Relaxed structures from a DFT study of HfCl4 adsorbed on fluorinated rutile SnO2(110), with 4.7 terminal F and 4.7 bridging F per nm²

They can include metastable forms and reference structures, such as a clean host or a free molecule. Learned potentials proposed many of the starting structures, and made any amorphous part.

A slab (Cl4F24HfO84Sn48), relaxed in r2SCAN+rVV10 with the first 78 atoms held:
161
Lattice="11.7086 0 0 4.0184 10.9974 0 0 0 35" pbc="T T F"
F 2.622 1.834 5.001
F 5.241 3.667 5.001
F 7.865 5.499 5.001
F 10.487 7.33 5.001
F 13.108 9.16 5.001
F 4.019 10.996 5
F 7.162 0.92 5.77
F 9.783 2.751 5.77
F 12.404 4.586 5.769
F 3.317 6.419 5.77
F 5.939 8.251 5.77
F 8.559 10.085 5.769
Sn 11.705 0.003 6.897
Sn 2.618 1.837 6.897
Sn 5.239 3.67 6.898
Sn 7.86 5.502 6.898
Sn 10.481 7.336 6.897
Sn 13.102 9.168 6.897
O 9.626 0.186 7.003
O 4.697 1.655 7.011
O 12.247 2.019 7.004
O 7.318 3.487 7.01
O 3.159 3.853 7.006
O 9.939 5.321 7.011
O 5.781 5.686 7.006
O 12.559 7.154 7.012
O 8.402 7.519 7.005
O 3.473 8.987 7.01
O 11.023 9.352 7.005
O 6.094 10.82 7.011
Sn 5.851 0.004 7.1
Sn 8.472 1.837 7.101
Sn 11.093 3.67 7.098
Sn 13.714 5.503 7.1
Sn 4.627 7.336 7.1
Sn 7.248 9.169 7.099
O 7.161 0.921 8.353
O 9.782 2.755 8.352
O 12.402 4.587 8.352
O 3.316 6.42 8.352
O 5.937 8.254 8.352
O 8.558 10.087 8.352
O 11.704 0.006 8.982
O 2.617 1.838 8.983
O 5.239 3.671 8.984
O 7.86 5.503 8.984
O 10.481 7.336 8.983
O 13.102 9.17 8.983
Sn 1.308 0.92 10.277
Sn 3.929 2.753 10.277
Sn 6.55 4.586 10.278
Sn 9.171 6.419 10.278
Sn 11.792 8.252 10.277
Sn 14.413 10.085 10.277
O 9.217 0.771 10.363
Sn 7.162 0.921 10.416
O 5.106 1.071 10.364
O 11.839 2.604 10.364
Sn 9.783 2.753 10.415
O 7.727 2.903 10.363
O 2.751 4.437 10.364
Sn 12.404 4.586 10.414
O 10.348 4.736 10.364
O 5.373 6.27 10.362
Sn 3.317 6.42 10.415
O 12.969 6.569 10.362
O 7.994 8.103 10.363
Sn 5.938 8.252 10.415
O 3.882 8.402 10.363
O 10.614 9.936 10.362
Sn 8.559 10.085 10.415
O 6.503 10.235 10.362
O 11.706 0.004 11.594
O 2.618 1.837 11.595
O 5.239 3.671 11.595
O 7.86 5.504 11.595
O 10.482 7.336 11.595
O 13.102 9.169 11.594
O 7.158 0.918 12.448
O 9.786 2.756 12.447
O 12.408 4.59 12.454
O 3.313 6.417 12.455
O 5.941 8.254 12.455
O 8.554 10.082 12.454
Sn 11.701 0.001 13.64
Sn 2.618 1.837 13.624
Sn 5.243 3.673 13.641
Sn 7.856 5.5 13.641
Sn 10.481 7.335 13.624
Sn 13.107 9.171 13.64
O 9.646 0.157 13.668
O 4.675 1.689 13.689
O 12.269 1.984 13.689
O 7.298 3.516 13.669
O 3.185 3.819 13.696
O 9.914 5.353 13.689
O 5.803 5.653 13.678
O 12.538 7.188 13.695
O 8.425 7.483 13.696
O 3.45 9.018 13.677
O 11.048 9.318 13.689
O 6.069 10.852 13.695
Sn 5.849 0.002 13.76
Sn 8.472 1.837 13.75
Sn 11.095 3.671 13.759
Sn 13.715 5.503 13.78
Sn 4.627 7.335 13.768
Sn 7.247 9.168 13.781
O 7.165 0.923 15.051
O 9.779 2.751 15.051
O 12.393 4.578 15.066
O 3.321 6.422 15.067
O 5.933 8.249 15.067
O 8.57 10.092 15.066
O 11.675 0.003 15.708
O 2.618 1.836 15.683
O 5.269 3.67 15.708
O 7.849 5.474 15.708
O 10.481 7.335 15.683
O 13.113 9.195 15.708
Sn 1.312 0.914 16.926
Sn 3.923 2.758 16.926
Sn 9.167 6.425 16.926
Sn 11.795 8.245 16.927
O 2.759 4.402 17.018
Sn 6.548 4.588 17.029
O 12.94 6.586 17.018
O 8.022 8.083 17.017
Sn 14.415 10.082 17.028
O 6.495 10.267 17.017
O 9.235 0.746 17.062
Sn 7.161 0.919 17.117
O 5.106 1.11 17.07
O 11.838 2.562 17.07
Sn 9.783 2.753 17.117
O 7.71 2.927 17.062
O 10.309 4.749 17.07
O 5.393 6.238 17.059
O 3.86 8.431 17.058
O 10.653 9.921 17.07
Sn 12.402 4.584 17.153
Sn 3.313 6.416 17.154
Sn 5.941 8.253 17.155
Sn 8.56 10.085 17.153
F 2.618 1.836 18.252
F 5.155 3.677 18.271
F 7.88 5.586 18.271
F 10.481 7.335 18.252
F 13.082 9.087 18.271
F 4.1 10.99 18.27
F 12.364 4.558 19.049
F 3.285 6.396 19.048
F 5.967 8.272 19.048
F 8.597 10.111 19.049
F 7.288 1.007 19.079
F 9.66 2.667 19.081
Cl 7.121 3.775 20.38
Cl 13.849 10.899 20.381
Hf 8.475 1.837 20.865
Cl 6.989 0.799 22.289
Cl 9.947 2.867 22.31

A slab (Cl4F24HfO84Sn48), relaxed in r2SCAN+rVV10 with the first 78 atoms held:
161
Lattice="11.7086 0 0 4.0184 10.9974 0 0 0 35" pbc="T T F"
F 2.622 1.834 5.001
F 5.241 3.667 5.001
F 7.865 5.499 5.001
F 10.487 7.33 5.001
F 13.108 9.16 5.001
F 4.019 10.996 5
F 7.162 0.92 5.77
F 9.783 2.751 5.77
F 12.404 4.586 5.769
F 3.317 6.419 5.77
F 5.939 8.251 5.77
F 8.559 10.085 5.769
Sn 11.705 0.003 6.897
Sn 2.618 1.837 6.897
Sn 5.239 3.67 6.898
Sn 7.86 5.502 6.898
Sn 10.481 7.336 6.897
Sn 13.102 9.168 6.897
O 9.626 0.186 7.003
O 4.697 1.655 7.011
O 12.247 2.019 7.004
O 7.318 3.487 7.01
O 3.159 3.853 7.006
O 9.939 5.321 7.011
O 5.781 5.686 7.006
O 12.559 7.154 7.012
O 8.402 7.519 7.005
O 3.473 8.987 7.01
O 11.023 9.352 7.005
O 6.094 10.82 7.011
Sn 5.851 0.004 7.1
Sn 8.472 1.837 7.101
Sn 11.093 3.67 7.098
Sn 13.714 5.503 7.1
Sn 4.627 7.336 7.1
Sn 7.248 9.169 7.099
O 7.161 0.921 8.353
O 9.782 2.755 8.352
O 12.402 4.587 8.352
O 3.316 6.42 8.352
O 5.937 8.254 8.352
O 8.558 10.087 8.352
O 11.704 0.006 8.982
O 2.617 1.838 8.983
O 5.239 3.671 8.984
O 7.86 5.503 8.984
O 10.481 7.336 8.983
O 13.102 9.17 8.983
Sn 1.308 0.92 10.277
Sn 3.929 2.753 10.277
Sn 6.55 4.586 10.278
Sn 9.171 6.419 10.278
Sn 11.792 8.252 10.277
Sn 14.413 10.085 10.277
O 9.217 0.771 10.363
Sn 7.162 0.921 10.416
O 5.106 1.071 10.364
O 11.839 2.604 10.364
Sn 9.783 2.753 10.415
O 7.727 2.903 10.363
O 2.751 4.437 10.364
Sn 12.404 4.586 10.414
O 10.348 4.736 10.364
O 5.373 6.27 10.362
Sn 3.317 6.42 10.415
O 12.969 6.569 10.362
O 7.994 8.103 10.363
Sn 5.938 8.252 10.415
O 3.882 8.402 10.363
O 10.614 9.936 10.362
Sn 8.559 10.085 10.415
O 6.503 10.235 10.362
O 11.706 0.004 11.594
O 2.618 1.837 11.595
O 5.239 3.671 11.595
O 7.86 5.504 11.595
O 10.482 7.336 11.595
O 13.102 9.169 11.594
O 7.162 0.921 12.441
O 9.79 2.758 12.446
O 8.546 10.077 12.45
O 12.41 4.59 12.451
O 3.313 6.421 12.454
O 5.939 8.258 12.456
Sn 11.704 0.006 13.631
Sn 2.618 1.835 13.617
Sn 10.484 7.335 13.621
Sn 13.1 9.171 13.63
Sn 5.843 0.001 13.736
O 9.649 0.155 13.672
O 4.677 1.695 13.699
Sn 8.479 1.841 13.746
O 12.271 1.988 13.672
O 7.303 3.513 13.659
Sn 5.253 3.679 13.667
O 3.191 3.819 13.718
O 9.906 5.354 13.709
Sn 7.846 5.496 13.67
O 5.8 5.658 13.662
O 12.541 7.189 13.682
O 8.424 7.48 13.718
O 3.447 9.023 13.69
O 11.044 9.319 13.665
O 6.068 10.848 13.683
Sn 11.095 3.672 13.761
Sn 2.011 5.506 13.778
Sn 4.626 7.339 13.766
Sn 7.244 9.165 13.788
O 7.174 0.894 15.016
O 12.38 4.604 15.049
O 9.801 2.727 15.053
O 3.325 6.431 15.066
O 5.927 8.248 15.072
O 8.565 10.109 15.058
O 11.687 0.015 15.698
O 2.591 1.813 15.667
O 5.304 3.699 15.748
O 10.502 7.373 15.676
O 13.088 9.192 15.698
O 7.801 5.464 15.753
Sn 3.893 2.776 16.857
O 7.729 2.904 16.929
O 2.713 4.422 16.942
Sn 9.16 6.454 16.866
Sn 14.419 10.07 16.949
Sn 1.294 0.922 16.954
O 5.096 1.129 17.027
O 11.849 2.578 17.043
O 10.307 4.772 17.019
O 12.942 6.625 17.036
O 8.023 8.129 16.981
Sn 11.794 8.268 16.963
O 6.465 10.278 17.041
O 9.224 0.728 17.078
Sn 7.155 0.926 17.052
Sn 9.785 2.756 17.133
Sn 12.382 4.617 17.129
O 5.408 6.225 17.124
O 3.865 8.425 17.051
O 10.649 9.938 17.092
Sn 8.541 10.12 17.146
Sn 6.564 4.557 17.23
Sn 3.323 6.402 17.154
Sn 5.949 8.242 17.16
F 2.611 1.854 18.235
F 10.466 7.352 18.243
F 11.686 0.01 18.284
F 4.903 3.742 18.277
F 7.939 5.765 18.297
F 13.108 9.181 18.292
F 7.142 1.128 19.032
F 12.384 4.59 19.028
F 3.263 6.397 19.049
F 8.588 10.151 19.044
F 5.971 8.302 19.055
F 7.014 3.814 19.208
Cl 9.827 2.732 19.516
Hf 7.3 2.468 20.763
Cl 5.054 2.201 21.218
Cl 8.301 0.635 21.799
Cl 7.966 4.169 22.179

A slab (F24O84Sn48), relaxed in r2SCAN+rVV10 with the first 78 atoms held:
156
Lattice="11.7086 0 0 4.0184 10.9974 0 0 0 31" pbc="T T F"
F 2.622 1.834 5.001
F 5.241 3.667 5.001
F 7.865 5.499 5.001
F 10.487 7.33 5.001
F 13.108 9.16 5.001
F 4.019 10.996 5
F 7.162 0.92 5.77
F 9.783 2.751 5.77
F 12.404 4.586 5.769
F 3.317 6.419 5.77
F 5.939 8.251 5.77
F 8.559 10.085 5.769
Sn 11.705 0.003 6.897
Sn 2.618 1.837 6.897
Sn 5.239 3.67 6.898
Sn 7.86 5.502 6.898
Sn 10.481 7.336 6.897
Sn 13.102 9.168 6.897
O 9.626 0.186 7.003
O 4.697 1.655 7.011
O 12.247 2.019 7.004
O 7.318 3.487 7.01
O 3.159 3.853 7.006
O 9.939 5.321 7.011
O 5.781 5.686 7.006
O 12.559 7.154 7.012
O 8.402 7.519 7.005
O 3.473 8.987 7.01
O 11.023 9.352 7.005
O 6.094 10.82 7.011
Sn 5.851 0.004 7.1
Sn 8.472 1.837 7.101
Sn 11.093 3.67 7.098
Sn 13.714 5.503 7.1
Sn 4.627 7.336 7.1
Sn 7.248 9.169 7.099
O 7.161 0.921 8.353
O 9.782 2.755 8.352
O 12.402 4.587 8.352
O 3.316 6.42 8.352
O 5.937 8.254 8.352
O 8.558 10.087 8.352
O 11.704 0.006 8.982
O 2.617 1.838 8.983
O 5.239 3.671 8.984
O 7.86 5.503 8.984
O 10.481 7.336 8.983
O 13.102 9.17 8.983
Sn 1.308 0.92 10.277
Sn 3.929 2.753 10.277
Sn 6.55 4.586 10.278
Sn 9.171 6.419 10.278
Sn 11.792 8.252 10.277
Sn 14.413 10.085 10.277
O 9.217 0.771 10.363
Sn 7.162 0.921 10.416
O 5.106 1.071 10.364
O 11.839 2.604 10.364
Sn 9.783 2.753 10.415
O 7.727 2.903 10.363
O 2.751 4.437 10.364
Sn 12.404 4.586 10.414
O 10.348 4.736 10.364
O 5.373 6.27 10.362
Sn 3.317 6.42 10.415
O 12.969 6.569 10.362
O 7.994 8.103 10.363
Sn 5.938 8.252 10.415
O 3.882 8.402 10.363
O 10.614 9.936 10.362
Sn 8.559 10.085 10.415
O 6.503 10.235 10.362
O 11.706 0.004 11.594
O 2.618 1.837 11.595
O 5.239 3.671 11.595
O 7.86 5.504 11.595
O 10.482 7.336 11.595
O 13.102 9.169 11.594
O 7.163 0.922 12.424
O 9.802 2.765 12.44
O 8.531 10.066 12.446
O 12.411 4.59 12.452
O 3.311 6.42 12.454
O 5.941 8.259 12.459
Sn 11.704 0.006 13.632
Sn 2.623 1.835 13.621
Sn 10.483 7.33 13.622
Sn 13.099 9.17 13.629
O 9.648 0.156 13.66
O 4.684 1.696 13.691
Sn 8.489 1.847 13.715
O 12.277 1.987 13.68
O 7.303 3.509 13.656
Sn 5.254 3.682 13.683
O 3.192 3.818 13.727
O 9.902 5.353 13.716
Sn 7.843 5.493 13.689
O 5.8 5.658 13.668
O 12.539 7.191 13.685
O 8.421 7.479 13.732
O 3.444 9.025 13.691
O 11.04 9.316 13.652
O 6.069 10.848 13.689
Sn 9.853 10.99 13.694
Sn 11.1 3.673 13.767
Sn 13.719 5.506 13.783
Sn 4.624 7.339 13.764
Sn 7.241 9.163 13.804
O 7.181 0.866 14.953
O 9.802 2.71 15.043
O 12.37 4.615 15.049
O 3.321 6.439 15.064
O 5.918 8.252 15.075
O 8.575 10.136 15.059
O 11.671 0.021 15.701
O 2.624 1.793 15.675
O 10.495 7.393 15.679
O 13.079 9.205 15.699
O 5.316 3.696 15.777
O 7.795 5.441 15.783
Sn 7.169 0.925 16.934
Sn 3.889 2.796 16.872
O 7.728 2.845 16.886
O 2.689 4.43 16.908
Sn 9.155 6.46 16.871
O 8.025 8.158 16.941
Sn 1.289 0.929 16.951
O 11.85 2.579 17.02
O 10.301 4.775 17.021
O 12.938 6.624 17.032
Sn 11.801 8.265 16.965
Sn 14.423 10.059 16.961
O 6.463 10.286 17.042
O 9.197 0.695 17.13
O 5.141 1.141 17.103
Sn 9.782 2.757 17.128
Sn 12.368 4.617 17.138
O 5.398 6.233 17.126
O 3.865 8.422 17.052
O 10.667 9.966 17.137
Sn 8.535 10.131 17.149
Sn 3.322 6.394 17.154
Sn 5.953 8.236 17.163
Sn 6.562 4.559 17.326
F 2.609 1.847 18.236
F 10.469 7.383 18.244
F 11.684 0.014 18.285
F 4.779 3.757 18.33
F 7.95 5.913 18.327
F 13.113 9.158 18.303
F 9.766 2.675 19.023
F 12.382 4.579 19.035
F 3.236 6.41 19.048
F 8.605 10.149 19.049
F 6.997 3.877 19.075
F 5.977 8.336 19.057
